Relaxed crystal structures

SrCuSF (P4/nmm), relaxed in HSEsol:
{"group": "P4/nmm", "origin": 2, "cell": {"a": 3.909, "c": 8.552}, "sites": [["Sr", "2c", 0.25, 0.25, 0.1688], ["F", "2a", 0.75, 0.25, 0], ["Cu", "2b", 0.75, 0.25, 0.5], ["S", "2c", 0.25, 0.25, 0.6621]]}

Li2CuI3 (Cmc21), relaxed in r2SCAN:
{"group": "Cmc2_1", "cell": {"a": 13.341, "b": 7.694, "c": 7.236}, "sites": [["Li", "8b", 0.1647, 0.3308, 0], ["Cu", "4a", 0, 0.1619, 0.5017], ["I", "8b", 0.1601, 0.3268, 0.3824], ["I", "4a", 0, 0.1527, 0.8633]]}

Cu3ScAl2O6 (P63/mcm), relaxed in r2SCAN:
{"group": "P6_3/mcm", "cell": {"a": 5.141, "c": 11.318}, "sites": [["Sc", "2b", 0, 0, 0], ["Al", "4d", "1/3", "2/3", 0], ["Cu", "6g", 0.3553, 0, 0.25], ["O", "12k", 0.3598, 0, 0.0869]]}

Cu3Mg2TaO6 (P63/mcm), relaxed in r2SCAN:
{"group": "P6_3/mcm", "cell": {"a": 5.335, "c": 11.454}, "sites": [["Ta", "2b", 0, 0, 0], ["Mg", "4d", "1/3", "2/3", 0], ["Cu", "6g", 0.3318, 0, 0.25], ["O", "12k", 0.3204, 0, 0.09]]}

Cu3Sc2GaO6 (P63/mcm), relaxed in r2SCAN:
{"group": "P6_3/mcm", "cell": {"a": 5.432, "c": 11.381}, "sites": [["Ga", "2b", 0, 0, 0], ["Sc", "4d", "1/3", "2/3", 0], ["Cu", "6g", 0.3154, 0, 0.25], ["O", "12k", 0.3175, 0, 0.0892]]}

Cu4Sc3GaO8 (P63/mmc), relaxed in r2SCAN:
{"group": "P6_3/mmc", "cell": {"a": 6.318, "c": 11.368}, "sites": [["Ga", "2a", 0, 0, 0], ["Sc", "6g", 0.5, 0, 0], ["Cu", "6h", 0.1566, 0.3132, 0.25], ["Cu", "2d", "1/3", "2/3", 0.75], ["O", "12k", 0.1592, 0.3184, 0.0893], ["O", "4f", "1/3", "2/3", 0.5891]]}

Cu7ScAl6O14 (R-3), relaxed in HSEsol:
{"group": "R-3", "cell": {"a": 7.636, "c": 16.805}, "sites": [["Cu", "3a", 0, 0, 0], ["Cu", "18f", 0.1375, 0.4222, 0.9995], ["Sc", "3b", 0, 0, 0.5], ["Al", "18f", 0.1435, 0.4338, 0.4999], ["O", "6c", 0, 0, 0.1103], ["O", "18f", 0.1271, 0.4083, 0.1083], ["O", "18f", 0.1417, 0.4301, 0.8903]]}

Cu7GaAl6O14 (R-3), relaxed in HSEsol:
{"group": "R-3", "cell": {"a": 7.542, "c": 16.821}, "sites": [["Cu", "3a", 0, 0, 0], ["Cu", "18f", 0.1408, 0.4262, 0.9995], ["Ga", "3b", 0, 0, 0.5], ["Al", "18f", 0.1431, 0.4304, 0.5], ["O", "6c", 0, 0, 0.1098], ["O", "18f", 0.1369, 0.4209, 0.1088], ["O", "18f", 0.1424, 0.4291, 0.8902]]}

Cu7GaAl6O14 (R-3), relaxed in r2SCAN:
{"group": "R-3", "cell": {"a": 7.574, "c": 16.973}, "sites": [["Cu", "3a", 0, 0, 0], ["Cu", "18f", 0.1406, 0.426, 0.9995], ["Ga", "3b", 0, 0, 0.5], ["Al", "18f", 0.1431, 0.4304, 0.5], ["O", "6c", 0, 0, 0.11], ["O", "18f", 0.1365, 0.4204, 0.1089], ["O", "18f", 0.1424, 0.4291, 0.89]]}

Cu7GaAl6O14 (P63/m), relaxed in r2SCAN:
{"group": "P6_3/m", "cell": {"a": 7.574, "c": 11.315}, "sites": [["Ga", "2b", 0, 0, 0], ["Al", "12i", 0.1431, 0.4305, -0.0001], ["Cu", "2c", "1/3", "2/3", 0.25], ["Cu", "6h", 0.1949, 0.244, 0.25], ["Cu", "6h", 0.4761, 0.0956, 0.25], ["O", "4f", "1/3", "2/3", 0.0849], ["O", "12i", 0.1969, 0.2464, 0.0863], ["O", "12i", 0.4757, 0.0957, 0.0853]]}

Cu7GaAl6O14 (C2/m), relaxed in r2SCAN:
{"group": "C2/m", "cell": {"a": 34.731, "b": 2.861, "c": 5.893, "beta": 106.26}, "sites": [["Ga", "2a", 0, 0, 0], ["Al", "4i", 0.1439, 0, 0.0026], ["Al", "4i", 0.2854, 0, -0.0008], ["Al", "4i", 0.4269, 0, -0.0044], ["Cu", "2d", 0, 0.5, 0.5], ["Cu", "4i", 0.0731, 0, 0.505], ["Cu", "4i", 0.2146, 0, 0.5008], ["Cu", "4i", 0.3561, 0, 0.4975], ["O", "4i", 0.0581, 0, 0.1769], ["O", "4i", 0.1992, 0, 0.1715], ["O", "4i", 0.3407, 0, 0.1683], ["O", "4i", 0.4821, 0, 0.1736], ["O", "4i", 0.6285, 0, 0.1732], ["O", "4i", 0.77, 0, 0.1699], ["O", "4i", 0.9115, 0, 0.1662]]}
